Relaxed structures from a DFT study of randomly placed interstitial H atoms in W (Im-3m); 6.0 per 100 lattice sites

They can include metastable forms, forms that only their symmetry keeps from distorting, and reference structures, such as a clean host or a free molecule. Many lattices were held, and may come from another functional. Learned potentials proposed many of the starting structures, and made any amorphous part.

A periodic cell (12 H and 200 W atoms), relaxed in PBEsol with the lattice free:
212
Lattice="-3.1543 -6.3029 -12.6212 3.1544 -12.6089 6.3121 -14.2117 -1.5781 4.7385" pbc="T T T"
H -3.151 -8.677 -11.043
W -4.795 -7.849 -11.044
W -6.313 -9.454 -9.459
W -6.327 -6.295 -9.462
W -3.174 -6.285 -9.472
W -3.164 -9.502 -9.408
W -1.607 -7.838 -7.966
W -1.576 -14.183 -7.88
W -1.579 -11.052 -7.878
W -7.895 -11.019 -7.873
W -4.747 -11.04 -7.875
W -14.205 -7.872 -7.883
W -11.032 -7.872 -7.875
W -7.889 -7.873 -7.887
W -4.753 -7.873 -7.897
W -4.752 -4.721 -7.897
W -6.315 -15.76 -6.297
W -3.16 -15.761 -6.306
W -12.625 -12.624 -6.319
W -9.455 -12.604 -6.306
W -6.316 -12.61 -6.301
W -3.162 -12.618 -6.301
W -3.187 -9.522 -6.305
W -15.73 -9.417 -6.313
W -12.622 -9.447 -6.3
W -9.461 -9.446 -6.299
W -6.317 -9.449 -6.308
H -2.366 -7.878 -6.307
W -12.622 -6.292 -6.304
W -9.467 -6.297 -6.308
W -6.322 -6.296 -6.312
W -3.202 -6.234 -6.308
W -14.202 -11.079 -4.796
W -7.886 -17.337 -4.725
W -4.742 -17.336 -4.73
W -1.588 -17.335 -4.735
H -11.837 -15.76 -4.727
W -14.216 -14.187 -4.722
W -7.892 -14.189 -4.728
W -4.743 -14.19 -4.734
W -1.584 -14.19 -4.732
W -11.016 -14.125 -4.724
W -11.046 -11.032 -4.731
W -7.892 -11.032 -4.73
W -4.752 -11.041 -4.733
W -1.588 -11.048 -4.723
W -14.193 -7.857 -4.747
W -11.037 -7.87 -4.743
W -7.89 -7.873 -4.737
W -4.751 -7.873 -4.733
W -1.554 -7.868 -4.673
W -7.893 -4.721 -4.733
W -4.75 -4.717 -4.73
W -1.595 -4.732 -4.725
W -6.323 -15.761 -3.152
W -3.173 -15.771 -3.162
W -0.003 -15.768 -3.165
W -12.619 -12.621 -3.153
W -6.327 -12.614 -3.153
W -3.178 -12.625 -3.167
W 0.009 -12.614 -3.16
H -14.201 -10.273 -3.154
W -9.459 -9.459 -3.164
W -12.569 -9.428 -3.166
W -6.324 -9.446 -3.167
W -3.175 -9.441 -3.178
W -15.802 -6.306 -3.163
W -12.63 -6.301 -3.164
W -9.454 -6.306 -3.164
W -6.317 -6.298 -3.159
W -3.175 -6.29 -3.159
W -6.317 -3.149 -3.155
W -3.161 -3.148 -3.153
W -9.46 -18.857 -3.108
W -6.312 -18.907 -3.147
W -12.663 -15.76 -3.086
W -9.466 -15.757 -3.141
W -9.462 -12.601 -3.148
W -4.747 -10.994 -1.656
W -14.222 -17.344 -1.562
W -11.055 -17.33 -1.564
W -7.888 -17.327 -1.564
W -4.742 -17.332 -1.573
W -1.582 -14.257 -1.616
W -14.218 -14.191 -1.559
W -11.048 -14.182 -1.572
W -7.902 -14.191 -1.577
W -4.748 -14.196 -1.585
W -11.047 -11.038 -1.577
W -7.896 -11.032 -1.58
W -1.624 -11.024 -1.616
H -0.735 -9.425 -1.571
W -14.206 -7.869 -1.577
W -11.038 -7.908 -1.635
W -7.889 -7.881 -1.585
W -4.746 -7.873 -1.583
W -1.618 -7.819 -1.579
W -14.288 -4.755 -1.583
W -10.979 -4.754 -1.587
W -7.877 -4.717 -1.589
W -4.74 -4.725 -1.581
W -1.591 -4.733 -1.584
H -12.629 -3.971 -1.58
W -1.581 -1.574 -1.571
W -14.198 -11.077 -1.513
H -1.563 -12.636 -0.775
W -0.004 -3.187 -0.063
W -12.634 -18.907 0.003
W -12.635 -15.764 0.008
W -9.479 -15.758 0.005
W -6.322 -15.762 0.005
W -3.171 -15.762 0.006
W -0.011 -15.755 0.004
W -3.184 -12.653 0.05
W -12.616 -12.623 0.002
W -9.474 -12.609 0.002
W -6.379 -12.643 0.004
W 0.066 -12.611 0.046
H -4.778 -11.747 0.004
W -12.621 -9.457 -0.009
W -9.462 -9.471 0
W -6.331 -9.456 -0.006
W -3.164 -9.457 0.003
H -11.055 -7.077 0.005
W -12.701 -6.279 0.007
W -9.4 -6.285 0.007
W -6.311 -6.3 -0.008
W -3.167 -6.292 -0.002
W 0.007 -6.308 -0.003
W -3.159 -3.151 -0.002
W -9.471 -3.147 -0.009
W -6.296 -3.144 -0.015
W 0.049 -9.472 0.074
W -14.162 -11.04 1.521
W -4.795 -7.884 1.542
W -1.519 -7.874 1.549
W -7.877 -4.685 1.521
W -7.824 -1.569 1.549
W -11.059 -17.337 1.579
W -7.891 -17.338 1.581
W -11.056 -14.184 1.575
W -7.903 -14.185 1.582
W -4.752 -14.196 1.601
W -1.578 -14.197 1.595
W 1.579 -14.189 1.595
W -11.045 -11.041 1.578
W -7.898 -11.031 1.591
W -1.58 -11.026 1.592
W -14.204 -7.882 1.587
W -11.053 -7.925 1.631
W -7.893 -7.892 1.579
W -14.225 -4.729 1.588
W -11.053 -4.721 1.58
W -4.739 -4.72 1.574
W -1.591 -4.737 1.574
W -4.733 -1.573 1.579
W -4.753 -10.996 1.665
H -3.159 -7.881 2.369
H -9.463 -1.582 2.374
W -9.484 -15.731 3.102
W -12.638 -6.308 3.15
W -12.64 -15.769 3.152
W -6.32 -15.759 3.157
W -12.624 -12.623 3.157
W -9.479 -12.609 3.159
W -6.326 -12.613 3.165
W -3.157 -12.615 3.169
W 0 -12.607 3.167
W -12.63 -9.463 3.166
W -9.473 -9.474 3.163
W -6.326 -9.457 3.177
W -3.149 -9.51 3.21
W 0.006 -9.46 3.175
W -9.53 -6.346 3.158
W -6.25 -6.333 3.165
W 0.001 -6.312 3.166
W -3.156 -6.246 3.193
H -7.891 -5.531 3.156
W -12.632 -3.151 3.168
W -9.479 -3.21 3.198
W -6.298 -3.143 3.163
W -11.064 -14.184 4.739
W -7.895 -14.183 4.736
W -4.734 -14.183 4.735
W -1.575 -14.184 4.735
W -11.055 -11.047 4.734
W -7.896 -11.043 4.741
W -1.574 -11.039 4.745
W 1.576 -11.031 4.744
W -11.067 -7.894 4.738
W -7.893 -7.89 4.749
W -1.569 -7.882 4.748
W -11.061 -4.743 4.737
W -4.741 -11.042 4.757
W -4.736 -7.889 4.756
W -7.887 -4.702 4.803
W -12.618 -12.613 6.341
W -9.487 -12.605 6.311
W -6.31 -12.608 6.304
W -3.149 -12.604 6.309
W -0.009 -12.602 6.31
W 3.15 -12.6 6.303
W -12.625 -9.457 6.33
W -9.507 -9.464 6.257
W -6.309 -9.459 6.314
W -12.635 -6.324 6.307
W -9.489 -15.732 6.367
W -11.063 -14.184 7.907
W -7.952 -14.182 7.868
W -7.867 -11.096 7.893
W -11.062 -11.041 7.905
W -9.48 -12.605 9.484

A periodic cell (12 H and 200 W atoms), relaxed in PBEsol with the lattice free:
212
Lattice="0.0005 -6.303 -12.611 -12.6204 -6.312 3.1578 -6.3132 12.6293 -6.3169" pbc="T T T"
W -6.31 6.288 -18.854
W -7.895 4.742 -17.333
W -15.774 0.012 -15.759
W -12.626 0.033 -15.766
W -9.48 0.046 -15.754
W -12.621 3.172 -15.762
W -9.481 3.182 -15.758
W -6.316 3.181 -15.754
W -6.314 6.322 -15.766
W -6.318 0.011 -15.69
W -3.164 0.016 -15.748
W -17.351 -1.566 -14.176
W -4.723 -1.557 -14.181
W -14.205 -1.549 -14.183
W -11.059 -1.516 -14.176
W -7.892 -1.547 -14.173
W -17.352 1.59 -14.185
W -14.202 1.595 -14.187
W -11.052 1.605 -14.185
W -7.898 1.602 -14.182
W -4.73 1.6 -14.185
W -11.045 4.747 -14.19
W -7.896 4.747 -14.192
W -4.74 4.752 -14.195
W -12.628 -6.292 -12.585
W -9.467 -6.31 -12.587
W -6.284 -6.312 -12.591
W -3.151 -6.308 -12.594
H -7.886 -3.885 -12.588
W -15.779 -3.125 -12.594
W -12.634 -3.117 -12.603
W -9.533 -3.086 -12.601
W -6.237 -3.102 -12.598
W -3.152 -3.139 -12.592
W -15.782 0.02 -12.608
W -12.631 0.031 -12.608
W -9.469 0.033 -12.604
W -6.311 0.022 -12.603
W -3.154 0.01 -12.607
W -15.776 3.166 -12.614
W -12.622 3.171 -12.612
W -9.47 3.174 -12.614
W -6.324 3.166 -12.62
W -9.466 6.32 -12.621
W -6.324 6.328 -12.629
W -6.313 9.47 -12.631
W -4.796 4.742 -11.078
W -14.195 -7.874 -11.023
W -11.044 -7.886 -11.017
W -7.877 -7.887 -11.023
W -4.73 -7.883 -11.025
W -7.884 -4.761 -10.974
W -14.204 -4.723 -11.033
W -11.041 -4.728 -11.021
W -4.728 -4.728 -11.024
W -1.58 -4.727 -11.025
W -7.885 -1.555 -11.022
W -4.721 -1.559 -11.028
W -14.212 -1.55 -11.039
W -11.052 -1.544 -11.026
W -17.357 1.589 -11.042
W -14.203 1.596 -11.041
W -11.047 1.601 -11.039
W -7.889 1.591 -11.037
W -4.736 1.583 -11.046
W -14.196 4.739 -11.043
W -11.045 4.746 -11.044
W -7.896 4.744 -11.044
W -7.891 7.896 -11.049
W -12.621 -6.311 -9.459
W -9.459 -6.327 -9.453
W -3.153 -6.305 -9.451
W -15.785 -3.151 -9.467
W -12.648 -3.15 -9.524
W -3.15 -3.153 -9.458
W -9.458 -3.146 -9.471
W -6.303 -3.149 -9.46
W -15.783 0.023 -9.473
W -12.619 0.026 -9.472
W -9.457 0.023 -9.466
W -6.308 0.005 -9.463
W -3.152 -0.01 -9.461
W -15.776 3.166 -9.469
W -12.623 3.17 -9.468
W -9.468 3.169 -9.47
W -6.313 3.159 -9.475
W -12.622 6.319 -9.473
W -9.47 6.325 -9.475
W -6.319 6.328 -9.48
W -6.313 9.473 -9.476
W -12.617 -9.455 -9.435
W -9.453 -9.46 -9.438
W -6.299 -6.314 -9.447
W -3.158 3.085 -9.449
W -14.193 -7.886 -7.878
W -11.039 -7.896 -7.876
W -7.882 -7.891 -7.874
W -11.007 -4.802 -7.885
W -14.2 -4.744 -7.889
W -7.88 -4.74 -7.886
W -4.729 -4.738 -7.884
W -1.575 -4.733 -7.884
H -11.808 -3.158 -7.889
W -14.147 -1.558 -7.923
W -7.883 -1.581 -7.889
W -4.728 -1.586 -7.892
W -1.574 -1.585 -7.887
W -11.007 -1.507 -7.891
W -17.363 1.592 -7.896
W -14.199 1.597 -7.9
W -11.05 1.593 -7.899
W -7.89 1.578 -7.899
W -4.738 1.557 -7.905
W -17.352 4.731 -7.902
W -14.202 4.744 -7.897
W -7.904 4.749 -7.914
W -4.736 4.749 -7.912
W -11.055 4.752 -7.904
W -11.045 7.896 -7.897
W -7.896 7.909 -7.897
H -15.778 -1.582 -7.094
W -3.147 3.13 -6.387
W -6.252 3.174 -6.368
W -6.316 6.307 -6.395
W -12.619 -9.468 -6.298
W -12.619 -6.322 -6.303
W -9.454 -6.327 -6.301
W -6.304 -6.316 -6.305
W -12.654 -3.166 -6.261
W -9.453 -3.169 -6.321
W -6.31 -3.173 -6.326
W -3.149 -3.17 -6.32
W -12.624 0.012 -6.316
W -9.464 0.004 -6.321
W -6.305 -0.01 -6.334
W -3.145 -0.014 -6.32
W -15.789 0.075 -6.298
W -15.785 3.181 -6.325
W -12.626 3.177 -6.321
W -9.528 3.175 -6.347
W -15.777 6.311 -6.316
W -12.626 6.325 -6.318
W -9.473 6.331 -6.327
W -9.477 9.48 -6.316
W -6.314 9.48 -6.319
H -7.884 3.183 -5.52
W -4.723 -1.653 -4.771
W -11.043 -1.608 -4.765
W -7.866 -1.604 -4.756
W -7.852 1.522 -4.759
W -14.223 1.611 -4.796
W -11.04 1.599 -4.762
W -4.743 1.645 -4.771
W -11.039 -7.897 -4.728
W -14.194 -4.762 -4.729
W -11.041 -4.76 -4.741
W -7.875 -4.751 -4.744
W -4.73 -4.742 -4.735
W -14.206 -1.575 -4.74
W -1.581 -1.593 -4.743
W -17.36 1.608 -4.736
W -1.579 1.57 -4.738
H -3.159 3.949 -4.739
W -17.347 4.734 -4.733
W -14.2 4.755 -4.743
W -11.052 4.781 -4.748
W -7.9 4.818 -4.705
W -4.787 4.783 -4.737
H -6.313 7.113 -4.741
W -14.188 7.889 -4.723
W -11.051 7.906 -4.736
W -7.951 7.938 -4.732
W -4.676 7.939 -4.734
H -4.708 0.001 -3.982
W -12.615 -6.323 -3.156
W -9.462 -6.319 -3.156
W -12.626 -3.178 -3.166
W -9.463 -3.208 -3.231
W -6.306 -3.172 -3.156
W -3.151 -3.161 -3.154
W -12.643 -0.06 -3.211
W -9.445 -0.114 -3.205
W -15.784 0.014 -3.171
H -8.813 1.588 -3.172
W -15.776 3.185 -3.161
W -12.6 3.247 -3.162
W -6.333 -0.026 -3.127
W -3.093 -0.014 -3.12
H -13.395 1.603 -3.146
W -3.159 3.129 -3.09
W -6.302 3.171 -3.138
W -9.507 3.272 -3.149
H -11.04 0.015 -2.305
W -11.048 -4.753 -1.577
W -7.877 -4.748 -1.576
H -9.454 -2.413 -1.583
W -7.824 -1.574 -1.557
W -4.724 -1.593 -1.566
W -1.578 -1.594 -1.565
W -14.149 -1.546 -1.57
W -7.873 1.551 -1.575
W -4.741 1.576 -1.559
W -1.631 1.603 -1.551
W -11.111 -1.642 -1.522
W -14.223 1.597 -1.511
W -11.05 1.668 -1.527
W -12.617 -6.351 -0.061
W -12.632 -3.173 0.017
W -6.304 -3.163 0.012
W -9.451 -3.196 0.074
H -12.62 -5.552 1.584
W -10.986 -4.718 1.6

A periodic cell (12 H and 200 W atoms), relaxed in PBEsol with the lattice free:
212
Lattice="0.0013 12.6277 6.3148 -0.0017 6.3143 -12.6302 -15.7578 -0.0005 -0.0024" pbc="T T T"
W -12.602 6.296 -12.581
W -9.463 6.309 -12.618
W -6.304 6.287 -12.552
W -3.134 6.321 -12.615
W -14.187 7.906 -11.053
W -11.034 7.897 -11.05
W -7.889 7.896 -11.046
W -4.712 7.891 -11.042
W -1.569 7.899 -11.046
W -15.757 6.329 -9.467
W -12.605 6.32 -9.464
W -9.463 6.315 -9.469
W -6.311 6.311 -9.461
W -3.141 6.32 -9.468
W -15.756 9.471 -9.476
W -12.611 9.466 -9.477
W -9.471 9.467 -9.465
W -6.306 9.466 -9.474
W -3.142 9.478 -9.479
W -9.478 12.62 -9.473
W -4.696 7.893 -7.955
W -1.575 14.242 -7.959
W -11.029 4.741 -7.888
W -7.891 4.729 -7.903
W -4.736 4.744 -7.885
W -14.176 4.757 -7.876
W -1.581 4.754 -7.874
W -14.182 7.894 -7.897
W -11.037 7.891 -7.897
W -7.894 7.892 -7.907
W -1.57 7.895 -7.891
W -14.17 11.031 -7.91
W -11.037 11.045 -7.897
W -7.897 11.049 -7.9
W -4.74 11.041 -7.906
W -1.576 11.037 -7.906
W -7.889 14.136 -7.916
W -14.181 14.205 -7.906
W -11.041 14.2 -7.896
W -4.728 14.207 -7.899
H -7.885 15.793 -7.115
H -1.576 13.334 -6.362
W -15.755 3.168 -6.308
W -12.612 3.161 -6.318
W -9.456 3.17 -6.328
W -6.308 3.157 -6.319
W -3.155 3.17 -6.311
W -12.61 6.317 -6.314
W -9.472 6.314 -6.328
W -6.336 6.252 -6.314
W -3.141 6.313 -6.309
W 0 6.319 -6.31
H -5.518 7.895 -6.314
W -15.755 9.459 -6.322
W -12.607 9.463 -6.32
W -9.475 9.477 -6.326
W -6.343 9.534 -6.321
W -3.143 9.475 -6.321
W -15.682 12.569 -6.338
W -12.596 12.609 -6.328
W -9.47 12.625 -6.312
W -6.315 12.627 -6.318
W -3.234 12.586 -6.335
W -15.75 15.793 -6.329
W -12.599 15.777 -6.321
W -9.519 15.776 -6.278
W -6.255 15.778 -6.276
W -3.151 15.792 -6.306
W -7.932 7.893 -4.799
W -14.18 14.127 -4.774
W -1.561 14.205 -4.762
W -14.184 17.438 -4.764
W -14.182 4.743 -4.736
W -7.893 4.737 -4.746
W -4.717 4.732 -4.736
W -1.57 4.744 -4.734
W -11.039 4.75 -4.742
W -14.181 7.889 -4.74
W -11.04 7.895 -4.741
W -4.679 7.892 -4.684
W -1.567 7.895 -4.736
W -14.169 11.026 -4.738
W -11.036 11.044 -4.735
W -4.734 11.047 -4.736
W -1.566 11.03 -4.736
W -7.899 11.056 -4.737
W -11.044 14.193 -4.728
W -7.888 14.197 -4.726
W -4.73 14.209 -4.736
W -11.037 17.365 -4.723
W -7.892 17.364 -4.718
W -4.72 17.372 -4.715
W -1.569 17.379 -4.739
H -14.149 15.777 -4.011
W -12.616 3.174 -3.166
W -9.46 3.18 -3.174
W -6.298 3.164 -3.169
W -3.137 3.172 -3.161
W -0.007 3.174 -3.16
W -15.754 6.316 -3.159
W -12.609 6.314 -3.16
W -9.478 6.315 -3.171
W -6.266 6.251 -3.158
H -7.1 7.884 -3.166
W -15.744 9.458 -3.167
W -12.604 9.463 -3.16
W -9.472 9.481 -3.162
W -6.287 9.53 -3.162
W -3.134 9.47 -3.161
W -15.746 12.613 -3.162
W -12.603 12.619 -3.158
W -9.461 12.629 -3.158
W -6.31 12.64 -3.161
W -3.158 12.652 -3.228
W -9.456 15.781 -3.153
W -3.134 6.314 -3.148
H -1.598 14.986 -3.133
W -15.743 15.833 -3.115
W -12.55 15.784 -3.119
W -6.311 15.786 -3.15
W -3.218 15.831 -3.145
H -12.611 0.838 -1.572
W -14.257 1.624 -1.577
W -10.967 1.623 -1.581
W -7.939 1.623 -1.58
W -4.655 1.603 -1.577
W -1.574 1.589 -1.575
W -14.186 4.745 -1.579
W -11.043 4.745 -1.579
W -7.919 4.744 -1.637
W -4.706 4.731 -1.579
W -1.571 4.743 -1.573
W -14.18 7.886 -1.583
W -11.04 7.887 -1.583
W -4.707 7.896 -1.574
W -1.566 7.886 -1.58
W -14.181 11.031 -1.589
W -11.031 11.039 -1.58
W -7.891 11.046 -1.581
W -4.781 11.025 -1.577
W -1.506 11.013 -1.578
H -3.14 11.852 -1.587
W -14.186 14.197 -1.573
W -11.025 14.2 -1.572
W -7.885 14.205 -1.582
W -4.737 14.214 -1.572
W -7.921 7.888 -1.527
W -1.567 14.178 -1.496
W -12.641 12.622 -0.059
W -0.006 0.014 -0.002
W -6.262 3.102 0.014
W -12.61 3.171 0.006
W -9.464 3.164 0.013
W -3.133 3.169 0.01
W -0.006 3.175 0.008
H -7.09 4.733 -0.002
W -15.753 6.316 0.001
W -12.61 6.312 -0.002
W -9.477 6.314 0.005
W -3.137 6.318 0.004
W -6.26 6.367 -0.002
W -15.746 9.457 0.002
W -12.61 9.459 -0.006
W -9.459 9.458 -0.003
W -6.31 9.464 0.001
W -3.134 9.459 -0.001
W -15.749 12.622 0.01
W -9.454 12.627 -0.016
W -6.312 12.635 -0.01
W -3.145 12.66 0.062
W -4.696 11.041 1.506
H -11.751 12.622 1.545
W -14.183 4.737 1.576
W -11.043 4.732 1.579
W -7.918 4.732 1.64
W -4.713 4.737 1.585
W -1.571 4.745 1.581
W -14.18 7.884 1.576
W -11.038 7.879 1.577
W -7.893 7.876 1.576
W -4.715 7.897 1.579
W -1.569 7.893 1.574
W -14.189 11.027 1.569
W -10.995 10.963 1.571
W -7.895 11.039 1.553
W -1.563 11.044 1.58
W -14.192 14.221 1.578
W -7.888 14.223 1.563
W -4.719 14.223 1.58
W -1.563 14.215 1.595
W -11.003 14.286 1.573
W -6.299 6.305 3.147
W -6.331 9.405 3.146
W -12.639 12.592 3.145
W -9.462 12.633 3.144
W -6.337 12.664 3.072
W -15.752 6.309 3.153
W -12.608 6.31 3.153
W -3.152 6.31 3.153
W -15.752 9.472 3.151
W -12.613 9.459 3.161
W -9.464 9.454 3.155
W -3.142 9.47 3.155
H -5.48 11.035 3.161
W -3.136 12.639 3.158
W -0.002 12.627 3.156
W -14.194 11.041 4.736
W -11.023 11.043 4.733
W -7.898 11.115 4.707
W -1.569 11.059 4.734
H -6.298 13.401 4.744
W -4.683 11.053 4.805
